Relaxed structures: Fm-3m ScB12(100) on Pcca BiGaO3(001)

1 cell of ScB12(100) on 1 of BiGaO3(001), with [01-1] along [010]; the film is strained by +3.5% and −1.7% in the plane and −0.5% along its normal. The learned potential PET-MAD placed the film on the substrate, for up to three pairs of terminations. DFT then relaxed up to 6 Å on each side of the interface, with the rest of the substrate held and the rest of the film rigid, and the same atoms of each slab alone.

The interface (36 B, 8 Bi, 8 Ga, 24 O and 3 Sc atoms), relaxed in r2SCAN+rVV10:
79
Lattice="5.1431 0 0 0 5.4134 0 0 0 43.2" pbc="T T F"
O 3.397 3.028 6.541
Bi 4.869 4.145 7.551
Ga 2.709 2.04 7.882
O 0.915 2.176 8.198
O 3.631 0.543 8.47
O 3.619 3.261 9.167
O 0.881 4.848 9.662
Bi 5.062 1.34 9.969
Ga 2.452 4.161 10.311
O 1.88 2.678 11.325
O 3.313 5.403 11.385
Ga 2.572 1.353 12.438
Bi 0 4.06 12.703
O 1.187 0.512 13.324
O 3.956 2.194 13.324
O 1.187 3.219 14.332
O 3.956 4.901 14.332
Bi 0 1.353 14.953
Ga 2.572 4.06 15.218
O 1.854 0 16.297
O 3.289 2.707 16.297
Ga 2.572 1.353 17.377
Bi 0 4.06 17.642
O 3.956 0.512 18.263
O 1.187 2.194 18.263
O 3.956 3.219 19.27
O 1.187 4.901 19.27
Bi 0 1.353 19.892
Ga 2.572 4.06 20.157
O 1.893 2.683 21.211
O 3.287 5.404 21.253
Ga 2.458 1.278 22.305
Bi 5.064 4.001 22.585
O 0.907 0.53 22.988
O 3.565 2.217 23.471
O 3.806 4.807 24.084
O 0.986 3.181 24.29
Bi 4.94 1.247 24.879
Ga 2.682 3.543 24.975
O 2.332 5.217 25.994
B 3.326 2.385 26.693
B 1.288 0.296 26.809
B 3.042 0.69 26.992
B 1.72 1.95 27.004
B 4.239 3.347 27.78
B 0.395 4.741 27.833
B 0.774 3.023 27.943
B 3.878 5.11 28.202
B 4.999 0.513 29.233
B 4.949 2.276 29.229
B 3.181 3.882 29.249
B 1.513 3.951 29.212
Sc 2.37 1.403 29.378
B 0.719 4.987 30.403
B 4.052 4.965 30.386
B 4.058 3.126 30.53
B 0.639 3.176 30.562
B 3.254 0.443 31.616
B 1.538 0.467 31.572
B 1.491 2.266 31.733
B 3.298 2.274 31.785
B 0.692 1.165 32.921
B 4.157 1.169 32.901
B 2.316 3.257 32.905
Sc 4.956 4.1 32.915
B 2.314 5.012 32.92
B 3.336 2.307 33.964
B 1.526 2.272 34.115
B 3.277 0.46 34.224
B 1.543 0.475 34.274
B 4.165 3.202 35.162
B 0.734 3.111 35.414
B 4.056 4.98 35.508
B 0.817 5.078 35.616
Sc 2.411 1.464 36.299
B 4.883 0.771 36.391
B 1.818 3.926 36.439
B 4.707 2.433 36.626
B 3.446 3.679 36.667

The slab of Pcca BiGaO3(001) alone (8 Bi, 8 Ga and 24 O atoms), relaxed in r2SCAN+rVV10:
40
Lattice="5.1431 0 0 0 5.4134 0 0 0 33.6" pbc="T T F"
O 3.397 3.028 7.042
Bi 4.869 4.145 8.052
Ga 2.709 2.04 8.383
O 0.915 2.176 8.7
O 3.631 0.543 8.972
O 3.619 3.261 9.668
O 0.881 4.848 10.163
Bi 5.062 1.34 10.47
Ga 2.452 4.161 10.813
O 1.88 2.678 11.826
O 3.313 5.403 11.886
Ga 2.572 1.353 12.939
Bi 0 4.06 13.204
O 1.187 0.512 13.825
O 3.956 2.194 13.825
O 1.187 3.219 14.833
O 3.956 4.901 14.833
Bi 0 1.353 15.454
Ga 2.572 4.06 15.719
O 1.854 0 16.799
O 3.289 2.707 16.799
Ga 2.572 1.353 17.878
Bi 0 4.06 18.143
O 3.956 0.512 18.764
O 1.187 2.194 18.764
O 3.956 3.219 19.772
O 1.187 4.901 19.772
Bi 0 1.353 20.393
Ga 2.572 4.06 20.658
O 1.832 2.701 21.717
O 3.26 5.382 21.775
Ga 2.688 1.452 22.78
Bi 0.076 4.04 23.122
O 4.253 2.144 23.444
O 1.516 0.55 23.918
O 1.503 3.248 24.625
O 4.222 4.893 24.889
Ga 2.425 4.751 25.2
Bi 0.262 1.432 25.54
O 1.745 0.328 26.541

The strained slab of Fm-3m ScB12(100) alone (36 B and 3 Sc atoms), relaxed in r2SCAN+rVV10:
39
Lattice="5.1431 0 0 0 5.4134 0 0 0 23.04" pbc="T T F"
B 3.074 1.987 6.537
B 3.494 0.473 6.749
B 1.558 2.483 6.756
B 1.885 0.873 6.926
B 4.026 3.108 7.497
B 0.549 3.478 7.515
B 4.365 4.797 7.53
B 0.926 5.197 7.931
B 4.834 0.579 8.904
B 4.816 2.375 8.903
B 1.628 3.928 8.935
B 3.324 3.892 8.892
Sc 2.423 1.477 9.2
B 0.748 5.057 10.002
B 4.074 5.018 10.126
B 0.719 3.173 10.191
B 4.14 3.235 10.31
B 1.536 0.503 11.27
B 3.252 0.479 11.314
B 1.49 2.302 11.432
B 3.297 2.31 11.483
B 0.691 1.201 12.62
B 4.156 1.205 12.6
B 2.314 3.293 12.603
Sc 4.955 4.136 12.614
B 2.313 5.048 12.618
B 3.334 2.343 13.662
B 1.524 2.308 13.813
B 3.276 0.496 13.922
B 1.541 0.511 13.973
B 4.163 3.238 14.861
B 0.733 3.148 15.113
B 4.055 5.017 15.206
B 0.815 5.114 15.314
Sc 2.409 1.5 15.998
B 4.881 0.808 16.09
B 1.816 3.962 16.138
B 4.706 2.469 16.325
B 3.445 3.716 16.365

The interface (36 B, 8 Bi, 8 Ga, 24 O and 3 Sc atoms), relaxed in r2SCAN+rVV10:
79
Lattice="5.1431 0 0 0 5.4134 0 0 0 44.8" pbc="T T F"
O 3.397 3.028 7.191
Bi 4.869 4.145 8.202
Ga 2.709 2.04 8.532
O 0.915 2.176 8.849
O 3.631 0.543 9.121
O 3.619 3.261 9.817
O 0.881 4.848 10.312
Bi 5.062 1.34 10.62
Ga 2.452 4.161 10.962
O 1.88 2.678 11.976
O 3.313 5.403 12.035
Ga 2.572 1.353 13.088
Bi 0 4.06 13.353
O 1.187 0.512 13.975
O 3.956 2.194 13.975
O 1.187 3.219 14.982
O 3.956 4.901 14.982
Bi 0 1.353 15.603
Ga 2.572 4.06 15.869
O 1.854 0 16.948
O 3.289 2.707 16.948
Ga 2.572 1.353 18.027
Bi 0 4.06 18.292
O 3.956 0.512 18.913
O 1.187 2.194 18.913
O 3.956 3.219 19.921
O 1.187 4.901 19.921
Bi 0 1.353 20.542
Ga 2.572 4.06 20.808
O 3.287 0.003 21.877
O 1.891 2.696 21.884
Ga 2.547 1.318 22.95
Bi 5.127 3.96 23.267
O 1.074 0.507 23.735
O 3.834 2.151 23.98
O 3.901 4.833 24.837
O 1.192 3.183 24.859
Bi 5.12 1.22 25.398
Ga 2.697 3.766 25.903
O 2.012 0.06 26.815
B 2.759 2.751 27.792
B 2.629 1.012 27.923
B 1.177 4.894 27.912
B 4.707 4.767 28.2
Sc 0.199 1.975 28.345
B 1.931 3.742 29.096
B 3.724 3.666 29.053
B 3.642 0.196 29.171
B 1.891 0.201 29.312
B 1.097 2.897 30.37
B 4.48 2.854 30.374
B 4.427 1.04 30.464
B 1.09 1.063 30.53
Sc 2.765 4.647 31.627
B 0.169 0.076 31.664
B 1.915 2.124 31.696
B 3.579 2.089 31.662
B 0.215 3.74 31.675
B 4.398 1.027 32.808
B 1.057 1.049 32.866
B 1.025 2.849 33.023
B 4.453 2.856 32.986
B 3.57 0.119 34.002
B 1.853 0.175 34.087
B 1.834 3.739 34.249
B 3.64 3.749 34.17
Sc 0.14 1.866 35.147
B 2.803 1.013 35.373
B 2.83 2.791 35.387
B 0.984 4.841 35.375
B 4.437 4.82 35.378
B 1.679 3.607 36.424
B 3.73 0.292 36.713
B 3.375 4.004 36.775
B 2.066 5.31 36.808
B 0.753 2.518 37.445
B 1.104 0.917 37.614
B 4.685 1.394 37.623
B 4.309 2.974 37.58

The strained slab of Fm-3m ScB12(100) alone (36 B and 3 Sc atoms), relaxed in r2SCAN+rVV10:
39
Lattice="5.1431 0 0 0 5.4134 0 0 0 23.04" pbc="T T F"
B 3.017 0.862 6.724
B 4.261 5.014 6.681
B 0.747 4.762 6.93
Sc 0.152 1.87 7.007
B 2.834 2.551 6.956
B 1.751 3.625 7.72
B 3.659 3.728 7.849
B 1.832 0.197 7.904
B 3.546 0.082 8.189
B 1.03 2.834 9.069
B 4.443 2.847 9.138
B 1.042 1.044 9.196
B 4.379 0.99 9.36
B 0.27 0.053 10.428
B 1.883 2.121 10.411
B 3.553 2.112 10.44
B 0.277 3.712 10.419
Sc 2.778 4.636 10.496
B 1.077 1.042 11.615
B 4.418 1.02 11.556
B 4.472 2.849 11.734
B 1.044 2.842 11.772
B 3.59 0.112 12.75
B 1.873 0.169 12.835
B 3.66 3.742 12.919
B 1.854 3.732 12.997
Sc 0.16 1.859 13.895
B 2.822 1.006 14.121
B 2.849 2.784 14.135
B 1.004 4.835 14.124
B 4.456 4.813 14.126
B 1.699 3.6 15.172
B 3.75 0.285 15.461
B 3.394 3.997 15.523
B 2.086 5.303 15.556
B 0.772 2.511 16.193
B 4.329 2.967 16.328
B 1.123 0.91 16.362
B 4.704 1.387 16.371
